Relaxed crystal structures

Nd6Mg23 (Fm-3m), relaxed in r2SCAN:
{"group": "Fm-3m", "cell": {"a": 14.41}, "sites": [["Nd", "24e", 0.1983, 0, 0], ["Mg", "4b", 0.5, 0.5, 0.5], ["Mg", "24d", 0, 0.25, 0.25], ["Mg", "32f", 0.3789, 0.3789, 0.3789], ["Mg", "32f", 0.1711, 0.1711, 0.1711]]}

Nd3Y3Mg23 (R3m), relaxed in r2SCAN:
{"group": "R3m", "cell": {"a": 10.123, "c": 24.8}, "sites": [["Y", "9b", 0.1298, -0.1298, 0.0667], ["Nd", "9b", -0.131, 0.131, -0.0637], ["Mg", "3a", 0, 0, 0.5027], ["Mg", "9b", 0.5006, 0.4994, 0.5013], ["Mg", "9b", 0.4998, 0.5002, 0.0021], ["Mg", "3a", 0, 0, 0.3818], ["Mg", "3a", 0, 0, 0.6232], ["Mg", "9b", 0.4935, 0.5065, 0.1274], ["Mg", "9b", 0.5049, 0.4951, 0.8745], ["Mg", "3a", 0, 0, 0.1706], ["Mg", "3a", 0, 0, 0.8301], ["Mg", "9b", 0.7737, 0.2263, 0.0586], ["Mg", "9b", 0.2277, 0.7723, 0.9451]]}

Nd6ScMg22 (R3m), relaxed in r2SCAN:
{"group": "R3m", "cell": {"a": 10.211, "c": 25.011}, "sites": [["Nd", "9b", 0.1289, -0.1289, 0.0661], ["Nd", "9b", -0.1324, 0.1324, -0.0655], ["Mg", "3a", 0, 0, 0.5013], ["Mg", "9b", 0.4979, 0.5021, 0.501], ["Mg", "9b", 0.4999, 0.5001, 0.0008], ["Mg", "3a", 0, 0, 0.3805], ["Mg", "3a", 0, 0, 0.6207], ["Mg", "9b", 0.4944, 0.5056, 0.1268], ["Mg", "9b", 0.5055, 0.4945, 0.8738], ["Sc", "3a", 0, 0, 0.171], ["Mg", "3a", 0, 0, 0.829], ["Mg", "9b", 0.7721, 0.2279, 0.0574], ["Mg", "9b", 0.2278, 0.7722, 0.9442]]}

Nd6Mg22Zr (R3m), no spin, relaxed in r2SCAN:
{"group": "R3m", "cell": {"a": 10.205, "c": 24.957}, "sites": [["Nd", "9b", 0.1267, -0.1267, 0.0661], ["Nd", "9b", -0.133, 0.133, -0.0663], ["Mg", "3a", 0, 0, 0.5018], ["Mg", "9b", 0.4986, 0.5014, 0.5003], ["Mg", "9b", 0.4997, 0.5003, 0.0004], ["Mg", "3a", 0, 0, 0.381], ["Mg", "3a", 0, 0, 0.6202], ["Mg", "9b", 0.4936, 0.5064, 0.1262], ["Mg", "9b", 0.5042, 0.4958, 0.8724], ["Zr", "3a", 0, 0, 0.1695], ["Mg", "3a", 0, 0, 0.8286], ["Mg", "9b", 0.772, 0.228, 0.0568], ["Mg", "9b", 0.2286, 0.7714, 0.9432]]}

Nd6LuMg22 (R3m), no spin, relaxed in r2SCAN:
{"group": "R3m", "cell": {"a": 10.236, "c": 25.058}, "sites": [["Nd", "9b", 0.1301, -0.1301, 0.0661], ["Nd", "9b", -0.1325, 0.1325, -0.065], ["Mg", "3a", 0, 0, 0.5015], ["Mg", "9b", 0.4956, 0.5044, 0.5023], ["Mg", "9b", 0.5, 0.5, 0.0013], ["Mg", "3a", 0, 0, 0.3808], ["Mg", "3a", 0, 0, 0.6211], ["Mg", "9b", 0.4943, 0.5057, 0.1273], ["Mg", "9b", 0.5069, 0.4931, 0.8748], ["Lu", "3a", 0, 0, 0.1698], ["Mg", "3a", 0, 0, 0.8292], ["Mg", "9b", 0.7724, 0.2276, 0.0579], ["Mg", "9b", 0.2271, 0.7729, 0.9452]]}

Nd12ScMg45 (R3m), relaxed in r2SCAN:
{"group": "R3m", "cell": {"a": 10.201, "c": 49.959}, "sites": [["Nd", "9b", -0.1285, 0.1285, 0.033], ["Nd", "9b", 0.1324, -0.1324, 0.9672], ["Nd", "9b", -0.1328, 0.1328, 0.5338], ["Nd", "9b", 0.1319, -0.1319, 0.4678], ["Sc", "3a", 0, 0, 0.0857], ["Mg", "3a", 0, 0, 0.2505], ["Mg", "3a", 0, 0, 0.7508], ["Mg", "3a", 0, 0, 0.1902], ["Mg", "3a", 0, 0, 0.6903], ["Mg", "3a", 0, 0, 0.3107], ["Mg", "3a", 0, 0, 0.8108], ["Mg", "3a", 0, 0, 0.5862], ["Mg", "3a", 0, 0, 0.915], ["Mg", "3a", 0, 0, 0.4147], ["Mg", "9b", 0.4999, 0.5001, 0.2506], ["Mg", "9b", 0.5021, 0.4979, 0.7506], ["Mg", "9b", 0.4999, 0.5001, 0.0005], ["Mg", "9b", 0.5002, 0.4998, 0.5007], ["Mg", "9b", 0.5056, 0.4944, 0.0635], ["Mg", "9b", 0.5053, 0.4947, 0.5639], ["Mg", "9b", 0.4946, 0.5054, 0.9374], ["Mg", "9b", 0.4945, 0.5055, 0.437], ["Mg", "9b", 0.2282, 0.7718, 0.0289], ["Mg", "9b", 0.2279, 0.7721, 0.5291], ["Mg", "9b", 0.7716, 0.2284, 0.9721], ["Mg", "9b", 0.7725, 0.2275, 0.4723]]}

Nd6Mg23Si (Fm-3m), relaxed in r2SCAN:
{"group": "Fm-3m", "cell": {"a": 14.492}, "sites": [["Nd", "24e", 0.2034, 0, 0], ["Si", "4a", 0, 0, 0], ["Mg", "4b", 0.5, 0.5, 0.5], ["Mg", "24d", 0, 0.25, 0.25], ["Mg", "32f", 0.378, 0.378, 0.378], ["Mg", "32f", 0.1705, 0.1705, 0.1705]]}

Nd12ScMg45 (R-3m), relaxed in r2SCAN:
{"group": "R-3m", "cell": {"a": 10.205, "c": 50.018}, "sites": [["Nd", "18h", -0.1329, 0.1329, 0.7829], ["Nd", "18h", 0.1352, -0.1352, 0.7158], ["Sc", "3a", 0, 0, 0], ["Mg", "3b", 0, 0, 0.5], ["Mg", "6c", 0, 0, 0.0608], ["Mg", "6c", 0, 0, 0.4397], ["Mg", "6c", 0, 0, 0.1647], ["Mg", "6c", 0, 0, 0.3361], ["Mg", "9e", 0.5, 0, 0], ["Mg", "9d", 0.5, 0, 0.5], ["Mg", "18h", 0.4997, 0.5003, 0.2499], ["Mg", "18h", 0.5054, 0.4946, 0.8133], ["Mg", "18h", 0.5051, 0.4949, 0.3129], ["Mg", "18h", 0.2285, 0.7715, 0.7787], ["Mg", "18h", 0.2287, 0.7713, 0.2785]]}
